Relaxed structures: I4/mcm Ta5Ge3(110) on P63/mmc Ru(0001)

2 cells of Ta5Ge3(110) on 12 of Ru(0001), with [001] along [11-20]; the film is strained by +5.0% and −1.6% in the plane and −0.5% along its normal. The learned potential PET-MAD placed the film on the substrate, for up to three pairs of terminations. DFT then relaxed up to 6 Å on each side of the interface, with the rest of the substrate held and the rest of the film rigid, and the same atoms of each slab alone.

The interface (24 Ge, 72 Ru and 40 Ta atoms), relaxed in r2SCAN+rVV10:
136
Lattice="-5.3983 0 0 0 -14.0253 0 0 0 40.32" pbc="T T F"
Ru -5.397 -12.468 7.382
Ru -2.698 -12.468 7.382
Ru -4.048 -10.131 7.382
Ru -1.349 -10.131 7.382
Ru -5.397 -7.793 7.382
Ru -2.698 -7.793 7.382
Ru -4.048 -5.455 7.382
Ru -1.349 -5.455 7.382
Ru -5.397 -3.118 7.382
Ru -2.698 -3.118 7.382
Ru -4.048 -0.78 7.382
Ru -1.349 -0.78 7.382
Ru -4.049 -13.246 9.434
Ru -1.349 -13.246 9.434
Ru -2.699 -10.908 9.434
Ru 0 -10.908 9.434
Ru -4.049 -8.571 9.434
Ru -1.349 -8.571 9.434
Ru -2.699 -6.233 9.434
Ru 0 -6.233 9.434
Ru -4.049 -3.896 9.434
Ru -1.349 -3.896 9.434
Ru -2.699 -1.558 9.434
Ru 0 -1.558 9.434
Ru -2.7 -12.468 11.586
Ru -0.001 -12.468 11.586
Ru -4.049 -10.13 11.586
Ru -1.35 -10.13 11.586
Ru -2.7 -7.793 11.586
Ru -0.001 -7.793 11.586
Ru -4.049 -5.455 11.586
Ru -1.35 -5.455 11.586
Ru -2.7 -3.118 11.586
Ru -0.001 -3.118 11.586
Ru -4.049 -0.78 11.586
Ru -1.35 -0.78 11.586
Ru -4.038 -13.244 13.719
Ru -1.348 -13.236 13.705
Ru -2.713 -10.897 13.721
Ru -0.001 -10.901 13.726
Ru -4.063 -8.576 13.719
Ru -1.336 -8.575 13.721
Ru -2.712 -6.231 13.719
Ru -0.003 -6.224 13.705
Ru -4.036 -3.884 13.721
Ru -1.35 -3.888 13.726
Ru -2.686 -1.564 13.719
Ru -0.015 -1.563 13.721
Ru -5.382 -12.466 15.833
Ru -2.682 -12.42 15.824
Ru -1.385 -10.166 15.839
Ru -5.381 -7.761 15.817
Ru -2.688 -7.841 15.786
Ru -1.368 -5.453 15.833
Ru -4.068 -5.407 15.825
Ru -5.365 -3.153 15.839
Ru -4.062 -0.829 15.786
Ru -1.368 -0.748 15.817
Ru -4.057 -10.138 15.874
Ru -2.692 -3.125 15.874
Ru -3.987 -13.329 17.831
Ru -2.762 -6.316 17.831
Ru -1.343 -13.174 17.911
Ru -1.226 -8.642 17.881
Ru -0.009 -6.161 17.911
Ru -0.126 -1.629 17.88
Ru -0.073 -10.905 18.005
Ru -4.087 -8.575 17.959
Ru -1.278 -3.892 18.007
Ru -2.663 -1.562 17.959
Ru -2.832 -10.897 18.322
Ru -3.919 -3.885 18.32
Ta -4.659 -12.519 20.014
Ta -2.332 -8.354 20.006
Ta -2.094 -5.506 20.014
Ta -4.419 -1.341 20.006
Ge -4.856 -7.061 20.08
Ge -1.893 -0.048 20.08
Ta -4.892 -9.658 20.532
Ta -1.861 -2.644 20.533
Ta -1.938 -11.414 20.663
Ta -4.814 -4.4 20.662
Ta -3.308 -13.978 22.383
Ta -0.605 -13.974 22.412
Ge -4.609 -11.593 22.399
Ge -1.983 -9.361 22.376
Ta -3.443 -6.965 22.383
Ta -0.748 -6.961 22.411
Ge -2.141 -4.58 22.399
Ge -4.764 -2.348 22.375
Ta -2.006 -11.546 23.802
Ta -4.743 -9.412 23.789
Ta -4.745 -4.534 23.802
Ta -2.003 -2.399 23.79
Ge -1.995 -13.99 24.746
Ge -4.759 -6.977 24.746
Ta -4.713 -12.554 24.847
Ta -2.05 -8.413 24.837
Ta -2.037 -5.541 24.846
Ta -4.702 -1.401 24.837
Ge -3.374 -10.482 25.898
Ge -0.675 -10.48 25.897
Ge -3.374 -3.468 25.897
Ge -0.675 -3.469 25.898
Ta -2.025 -12.56 26.971
Ta -4.725 -8.401 26.971
Ta -4.724 -5.548 26.971
Ta -2.026 -1.388 26.971
Ge -4.726 -13.987 27.055
Ge -2.027 -6.974 27.055
Ta -4.724 -11.522 27.99
Ta -2.026 -9.437 27.989
Ta -2.025 -4.51 27.99
Ta -4.725 -2.425 27.989
Ta -3.388 -13.987 29.436
Ta -0.668 -13.988 29.437
Ta -3.368 -6.975 29.437
Ta -0.689 -6.974 29.436
Ge -2.036 -11.64 29.45
Ge -4.734 -9.32 29.453
Ge -4.735 -4.627 29.45
Ge -2.035 -2.307 29.453
Ta -4.718 -11.561 30.844
Ta -2.02 -9.406 30.844
Ta -2.018 -4.548 30.844
Ta -4.719 -2.393 30.844
Ge -4.723 -13.99 31.875
Ta -2.016 -12.539 31.906
Ta -4.717 -8.418 31.908
Ge -2.024 -6.977 31.875
Ta -4.715 -5.527 31.906
Ta -2.018 -1.405 31.908
Ge -3.373 -10.481 32.986
Ge -0.668 -10.477 32.985
Ge -3.367 -3.465 32.985
Ge -0.674 -3.468 32.986

The strained slab of I4/mcm Ta5Ge3(110) alone (24 Ge and 40 Ta atoms), relaxed in r2SCAN+rVV10:
64
Lattice="-5.3983 0 0 0 -14.0253 0 0 0 26.88" pbc="T T F"
Ge -2.033 -14.022 6.888
Ge -4.701 -7.011 6.888
Ta -4.697 -12.641 7.033
Ta -2.028 -8.387 7.034
Ta -1.996 -5.634 7.038
Ta -4.71 -1.363 7.038
Ta -1.999 -11.52 7.928
Ta -4.729 -9.512 7.926
Ta -4.692 -4.51 7.924
Ta -2.013 -2.5 7.92
Ta -0.685 -14.021 9.367
Ge -4.723 -11.695 9.394
Ge -2.034 -9.335 9.393
Ta -3.382 -7.004 9.375
Ta -0.665 -7.009 9.363
Ge -2.027 -4.679 9.395
Ge -4.733 -2.326 9.393
Ta -3.366 0 9.37
Ta -2.019 -11.562 10.796
Ta -4.724 -9.468 10.795
Ta -4.716 -4.552 10.798
Ta -2.023 -2.453 10.797
Ge -2.022 -14.02 11.735
Ge -4.731 -7.01 11.736
Ta -4.719 -12.588 11.857
Ta -2.021 -8.443 11.856
Ta -2.02 -5.575 11.857
Ta -4.72 -1.43 11.856
Ge -3.371 -10.516 12.913
Ge -0.672 -10.515 12.912
Ge -3.371 -3.502 12.912
Ge -0.672 -3.504 12.913
Ta -2.022 -12.595 13.986
Ta -4.722 -8.435 13.986
Ta -4.721 -5.582 13.986
Ta -2.023 -1.423 13.986
Ge -4.723 -14.021 14.071
Ge -2.024 -7.008 14.071
Ta -4.721 -11.557 15.005
Ta -2.022 -9.472 15.005
Ta -2.021 -4.544 15.005
Ta -4.722 -2.459 15.005
Ta -3.385 -14.021 16.451
Ta -0.665 -14.022 16.452
Ge -2.033 -11.674 16.465
Ge -4.731 -9.354 16.468
Ta -3.364 -7.01 16.452
Ta -0.686 -7.009 16.451
Ge -4.732 -4.661 16.465
Ge -2.031 -2.342 16.468
Ta -4.714 -11.595 17.859
Ta -2.017 -9.44 17.859
Ta -2.015 -4.582 17.859
Ta -4.716 -2.427 17.859
Ta -2.013 -12.574 18.921
Ta -4.714 -8.453 18.923
Ge -2.021 -7.011 18.89
Ta -4.712 -5.561 18.921
Ta -2.014 -1.44 18.923
Ge -4.72 0.001 18.89
Ge -3.37 -10.515 20.001
Ge -0.665 -10.512 20
Ge -3.364 -3.499 20
Ge -0.671 -3.503 20.001

The interface (24 Ge, 72 Ru and 40 Ta atoms), relaxed in r2SCAN+rVV10:
136
Lattice="-5.3983 0 0 0 -14.0253 0 0 0 40.32" pbc="T T F"
Ru -5.397 -12.468 7.255
Ru -2.698 -12.468 7.255
Ru -4.048 -10.131 7.255
Ru -1.349 -10.131 7.255
Ru -5.397 -7.793 7.255
Ru -2.698 -7.793 7.255
Ru -4.048 -5.455 7.255
Ru -1.349 -5.455 7.255
Ru -5.397 -3.118 7.255
Ru -2.698 -3.118 7.255
Ru -4.048 -0.78 7.255
Ru -1.349 -0.78 7.255
Ru -4.049 -13.246 9.307
Ru -1.349 -13.246 9.307
Ru -2.699 -10.908 9.307
Ru 0 -10.908 9.307
Ru -4.049 -8.571 9.307
Ru -1.349 -8.571 9.307
Ru -2.699 -6.233 9.307
Ru 0 -6.233 9.307
Ru -4.049 -3.896 9.307
Ru -1.349 -3.896 9.307
Ru -2.699 -1.558 9.307
Ru 0 -1.558 9.307
Ru -2.7 -12.468 11.459
Ru -0.001 -12.468 11.459
Ru -4.049 -10.13 11.459
Ru -1.35 -10.13 11.459
Ru -2.7 -7.793 11.459
Ru -0.001 -7.793 11.459
Ru -4.049 -5.455 11.459
Ru -1.35 -5.455 11.459
Ru -2.7 -3.118 11.459
Ru -0.001 -3.118 11.459
Ru -4.049 -0.78 11.459
Ru -1.35 -0.78 11.459
Ru -4.059 -13.238 13.596
Ru -1.345 -13.245 13.576
Ru -5.391 -10.905 13.576
Ru -2.72 -10.909 13.6
Ru -4.046 -8.568 13.586
Ru -1.368 -8.561 13.598
Ru -2.702 -6.224 13.6
Ru -0.007 -6.22 13.607
Ru -4.045 -3.885 13.598
Ru -1.35 -3.881 13.616
Ru -2.694 -1.562 13.596
Ru -0.001 -1.552 13.609
Ru -2.672 -12.483 15.701
Ru -0.029 -12.458 15.696
Ru -1.355 -10.163 15.661
Ru -4.065 -10.108 15.732
Ru -5.391 -7.809 15.652
Ru -4.036 -5.437 15.704
Ru -1.372 -5.448 15.737
Ru -2.685 -3.12 15.745
Ru -4.02 -0.784 15.711
Ru -1.349 -0.774 15.714
Ru -2.751 -7.781 15.752
Ru -5.386 -3.132 15.758
Ru -4.054 -13.135 17.715
Ru -1.399 -8.63 17.668
Ru -5.386 -6.25 17.706
Ru -5.394 -1.54 17.738
Ru -2.715 -10.874 17.803
Ru -0.017 -10.909 17.778
Ru -1.313 -13.244 17.881
Ru -4.046 -8.595 17.902
Ru -2.743 -6.236 17.877
Ru -4.05 -3.933 17.876
Ru -1.305 -3.889 17.888
Ru -2.573 -1.599 17.853
Ge -1.209 -7.281 19.587
Ge -3.971 -0.569 19.556
Ta -2.613 -12.337 20.111
Ta -2.54 -9.508 20.143
Ge -2.639 -3.889 20.146
Ta -5.087 -5.277 20.165
Ta -0.122 -2.559 20.169
Ge -5.256 -10.903 20.253
Ta -0.141 -13.398 21.189
Ta -5.025 -8.436 21.238
Ta -2.762 -6.328 21.33
Ta -2.429 -1.475 21.329
Ge -2.634 -13.226 22.634
Ta -3.937 -10.904 22.641
Ta -1.229 -10.937 22.633
Ge -2.528 -8.607 22.641
Ge -5.356 -6.219 22.64
Ge -5.244 -1.582 22.633
Ta -3.939 -3.913 22.654
Ta -1.267 -3.894 22.652
Ta -5.317 -13.38 24.059
Ta -5.276 -8.456 24.066
Ta -2.587 -6.375 24.095
Ta -2.614 -1.431 24.095
Ge -5.298 -10.918 25.03
Ge -2.599 -3.905 25.03
Ta -2.599 -12.344 25.117
Ta -2.598 -9.491 25.116
Ta -5.298 -5.331 25.117
Ta -5.297 -2.478 25.116
Ge -3.946 -7.411 26.189
Ge -1.248 -7.412 26.19
Ge -3.947 -0.4 26.19
Ge -1.247 -0.398 26.189
Ta -5.298 -12.344 27.263
Ge -2.599 -10.917 27.348
Ta -5.296 -9.491 27.263
Ta -2.599 -5.331 27.263
Ge -5.298 -3.905 27.348
Ta -2.597 -2.478 27.263
Ta -2.607 -13.373 28.294
Ta -2.59 -8.46 28.296
Ta -5.306 -6.36 28.294
Ta -5.289 -1.447 28.296
Ge -5.324 -13.267 29.714
Ta -1.259 -10.914 29.745
Ge -5.294 -8.567 29.709
Ge -2.625 -6.255 29.714
Ta -3.958 -3.901 29.745
Ge -2.595 -1.554 29.709
Ta -3.941 -10.921 29.75
Ta -1.242 -3.908 29.75
Ta -2.726 -13.393 31.176
Ta -2.453 -8.449 31.175
Ta -0.027 -6.38 31.176
Ta -5.152 -1.437 31.175
Ta -5.279 -12.349 32.128
Ta -5.297 -9.485 32.125
Ta -2.58 -5.336 32.128
Ta -2.598 -2.472 32.125
Ge -2.591 -10.922 32.184
Ge -5.29 -3.909 32.184
Ge -3.937 -7.411 33.108
Ge -1.238 -0.399 33.108

The strained slab of I4/mcm Ta5Ge3(110) alone (24 Ge and 40 Ta atoms), relaxed in r2SCAN+rVV10:
64
Lattice="-5.3983 0 0 0 -14.0253 0 0 0 26.88" pbc="T T F"
Ge -1.269 -7.451 6.494
Ge -3.97 -0.439 6.495
Ta -2.615 -12.421 7.496
Ge -5.292 -10.955 7.456
Ta -2.627 -9.492 7.498
Ta -5.312 -5.408 7.496
Ge -2.611 -3.942 7.456
Ta -5.326 -2.481 7.498
Ta -0.065 -13.445 8.454
Ta -5.17 -8.461 8.453
Ta -2.763 -6.434 8.454
Ta -2.472 -1.45 8.454
Ge -2.695 -13.281 9.905
Ta -1.256 -10.989 9.907
Ta -3.97 -10.92 9.916
Ge -2.531 -8.627 9.904
Ge -5.396 -6.268 9.905
Ta -3.958 -3.976 9.91
Ta -1.274 -3.907 9.913
Ge -5.233 -1.614 9.904
Ta -5.326 -13.417 11.337
Ta -5.302 -8.491 11.337
Ta -2.628 -6.405 11.337
Ta -2.605 -1.479 11.337
Ge -5.317 -10.954 12.281
Ge -2.618 -3.942 12.281
Ta -2.618 -12.381 12.368
Ta -2.617 -9.528 12.367
Ta -5.317 -5.368 12.368
Ta -5.316 -2.515 12.367
Ge -3.965 -7.448 13.44
Ge -1.267 -7.449 13.441
Ge -3.966 -0.436 13.441
Ge -1.266 -0.435 13.44
Ta -5.317 -12.381 14.514
Ta -5.316 -9.528 14.513
Ta -2.618 -5.368 14.514
Ta -2.616 -2.515 14.513
Ge -2.618 -10.954 14.598
Ge -5.317 -3.941 14.598
Ta -2.626 -13.409 15.544
Ta -2.609 -8.497 15.546
Ta -5.325 -6.397 15.544
Ta -5.309 -1.484 15.546
Ge -5.343 -13.304 16.965
Ta -3.96 -10.957 17.001
Ta -1.278 -10.95 16.996
Ge -5.313 -8.604 16.959
Ge -2.644 -6.291 16.965
Ta -3.977 -3.938 16.996
Ta -1.261 -3.945 17.001
Ge -2.614 -1.591 16.959
Ta -2.745 -13.43 18.427
Ta -2.472 -8.486 18.426
Ta -0.046 -6.417 18.427
Ta -5.171 -1.473 18.426
Ta -5.298 -12.385 19.379
Ge -2.61 -10.958 19.434
Ta -5.316 -9.521 19.376
Ta -2.599 -5.373 19.379
Ge -5.309 -3.946 19.434
Ta -2.616 -2.509 19.376
Ge -3.956 -7.448 20.359
Ge -1.257 -0.435 20.359

The interface (24 Ge, 72 Ru and 40 Ta atoms), relaxed in r2SCAN+rVV10:
136
Lattice="-5.3983 0 0 0 -14.0253 0 0 0 38.4" pbc="T T F"
Ru -5.397 -12.468 6.578
Ru -2.698 -12.468 6.578
Ru -4.048 -10.131 6.578
Ru -1.349 -10.131 6.578
Ru -5.397 -7.793 6.578
Ru -2.698 -7.793 6.578
Ru -4.048 -5.455 6.578
Ru -1.349 -5.455 6.578
Ru -5.397 -3.118 6.578
Ru -2.698 -3.118 6.578
Ru -4.048 -0.78 6.578
Ru -1.349 -0.78 6.578
Ru -4.049 -13.246 8.63
Ru -1.349 -13.246 8.63
Ru -2.699 -10.908 8.63
Ru 0 -10.908 8.63
Ru -4.049 -8.571 8.63
Ru -1.349 -8.571 8.63
Ru -2.699 -6.233 8.63
Ru 0 -6.233 8.63
Ru -4.049 -3.896 8.63
Ru -1.349 -3.896 8.63
Ru -2.699 -1.558 8.63
Ru 0 -1.558 8.63
Ru -2.7 -12.468 10.781
Ru -0.001 -12.468 10.781
Ru -4.049 -10.13 10.781
Ru -1.35 -10.13 10.781
Ru -2.7 -7.793 10.781
Ru -0.001 -7.793 10.781
Ru -4.049 -5.455 10.781
Ru -1.35 -5.455 10.781
Ru -2.7 -3.118 10.781
Ru -0.001 -3.118 10.781
Ru -4.049 -0.78 10.781
Ru -1.35 -0.78 10.781
Ru -4.049 -13.239 12.912
Ru -1.35 -13.234 12.893
Ru -2.701 -10.905 12.906
Ru 0 -10.905 12.906
Ru -1.35 -8.555 12.921
Ru -4.049 -8.55 12.931
Ru -2.699 -6.212 12.948
Ru -0.001 -6.211 12.948
Ru -4.049 -3.904 12.927
Ru -1.35 -3.898 12.937
Ru -2.696 -1.561 12.897
Ru -0.005 -1.561 12.897
Ru -2.697 -12.503 15.01
Ru -0.003 -12.503 15.01
Ru -4.049 -10.124 15.031
Ru -1.35 -10.134 14.994
Ru -2.693 -7.765 15.048
Ru -0.007 -7.765 15.048
Ru -5.393 -3.115 15.039
Ru -2.705 -3.115 15.039
Ru -4.049 -0.767 14.981
Ru -1.35 -0.757 14.989
Ru -4.049 -5.479 15.11
Ru -1.35 -5.477 15.123
Ru -5.357 -10.951 17.014
Ru -2.741 -10.952 17.014
Ru -5.383 -1.441 17.037
Ru -2.716 -1.441 17.037
Ru -1.35 -13.243 17.15
Ru -4.049 -8.58 17.087
Ru -1.35 -8.564 17.107
Ru -4.049 -3.885 17.112
Ru -1.35 -3.9 17.111
Ru -4.049 -13.22 17.249
Ru -2.668 -6.244 17.302
Ru -0.031 -6.245 17.3
Ge -2.689 -9.657 19.014
Ge -0.009 -9.657 19.014
Ge -2.695 -2.821 18.984
Ge -0.002 -2.821 18.984
Ta -4.048 -11.855 19.65
Ge -4.048 -6.232 19.662
Ta -4.048 -0.619 19.658
Ge -1.349 -13.233 19.752
Ta -1.349 -7.579 19.774
Ta -1.349 -4.896 19.763
Ta -4.048 -3.836 20.942
Ta -1.349 -1.646 20.923
Ta -1.349 -10.815 20.956
Ta -4.048 -8.624 20.956
Ta -2.692 -13.249 22.236
Ta -0.007 -13.249 22.238
Ge -4.048 -10.931 22.218
Ta -5.383 -6.23 22.25
Ge -4.048 -1.537 22.218
Ge -1.349 -8.548 22.263
Ta -2.715 -6.23 22.252
Ge -1.349 -3.912 22.253
Ta -1.35 -10.79 23.703
Ta -4.047 -8.701 23.716
Ta -4.049 -3.764 23.713
Ta -1.348 -1.678 23.694
Ge -1.351 -13.246 24.64
Ge -4.05 -6.234 24.64
Ta -4.05 -11.819 24.726
Ta -1.352 -7.66 24.727
Ta -1.351 -4.807 24.726
Ta -4.051 -0.647 24.727
Ge -2.7 -9.741 25.8
Ge 0 -9.739 25.798
Ge -2.699 -2.727 25.798
Ge 0 -2.728 25.8
Ta -1.35 -11.819 26.872
Ta -4.05 -7.66 26.873
Ta -4.049 -4.807 26.872
Ta -1.351 -0.647 26.873
Ge -4.075 -13.243 26.975
Ge -1.376 -6.231 26.975
Ta -4.049 -10.786 27.915
Ta -1.352 -8.688 27.916
Ta -1.35 -3.774 27.915
Ta -4.051 -1.676 27.916
Ge -1.372 -10.888 29.31
Ge -4.072 -8.59 29.312
Ge -4.071 -3.875 29.31
Ge -1.373 -1.577 29.312
Ta -5.396 -13.246 29.394
Ta -2.716 -13.244 29.372
Ta -2.697 -6.233 29.394
Ta -0.017 -6.232 29.372
Ta -4.035 -10.762 30.788
Ta -1.35 -8.721 30.791
Ta -1.336 -3.749 30.788
Ta -4.05 -1.709 30.791
Ta -1.356 -11.879 31.662
Ta -4.062 -7.597 31.665
Ta -4.055 -4.866 31.662
Ta -1.363 -0.584 31.665
Ge -4.01 -13.252 31.844
Ge -1.311 -6.239 31.844

The strained slab of I4/mcm Ta5Ge3(110) alone (24 Ge and 40 Ta atoms), relaxed in r2SCAN+rVV10:
64
Lattice="-5.3983 0 0 0 -14.0253 0 0 0 26.88" pbc="T T F"
Ge -5.396 -9.737 6.895
Ge -2.696 -9.737 6.896
Ge -5.396 -2.725 6.895
Ge -2.696 -2.725 6.895
Ge -1.347 -13.243 7.98
Ta -4.046 -11.79 7.988
Ta -1.347 -7.685 7.988
Ge -4.047 -6.231 7.98
Ta -1.346 -4.777 7.988
Ta -4.046 -0.672 7.988
Ta -1.346 -10.793 8.995
Ta -4.046 -8.681 8.995
Ta -4.046 -3.78 8.995
Ta -1.346 -1.669 8.995
Ta -5.396 -13.244 10.435
Ta -2.699 -13.243 10.434
Ge -4.047 -10.898 10.414
Ge -1.348 -8.576 10.414
Ta -2.697 -6.231 10.435
Ta 0 -6.231 10.434
Ge -1.348 -3.885 10.414
Ge -4.047 -1.564 10.414
Ta -1.348 -10.786 11.867
Ta -4.046 -8.689 11.867
Ta -4.047 -3.773 11.867
Ta -1.347 -1.676 11.867
Ge -1.349 -13.244 12.803
Ge -4.049 -6.231 12.803
Ta -4.048 -11.817 12.889
Ta -1.35 -7.657 12.89
Ta -1.349 -4.804 12.889
Ta -4.049 -0.645 12.89
Ge -5.396 -9.737 13.961
Ge -2.698 -9.738 13.962
Ge -5.397 -2.726 13.962
Ge -2.697 -2.724 13.961
Ta -1.348 -11.817 15.035
Ta -4.049 -7.657 15.035
Ta -4.047 -4.804 15.035
Ta -1.35 -0.645 15.035
Ge -4.074 -13.241 15.137
Ge -1.374 -6.228 15.137
Ta -4.048 -10.784 16.078
Ta -1.351 -8.686 16.078
Ta -1.349 -3.771 16.078
Ta -4.05 -1.673 16.078
Ta -2.714 -13.242 17.535
Ge -1.37 -10.885 17.472
Ge -4.07 -8.588 17.475
Ta -0.015 -6.229 17.535
Ge -4.069 -3.873 17.472
Ge -1.371 -1.575 17.475
Ta -5.394 -13.243 17.557
Ta -2.695 -6.231 17.557
Ta -4.034 -10.759 18.951
Ta -1.349 -8.719 18.954
Ta -1.335 -3.747 18.951
Ta -4.048 -1.706 18.954
Ta -1.355 -11.876 19.825
Ta -4.061 -7.595 19.828
Ta -4.054 -4.864 19.825
Ta -1.362 -0.582 19.828
Ge -4.009 -13.25 20.006
Ge -1.31 -6.237 20.006
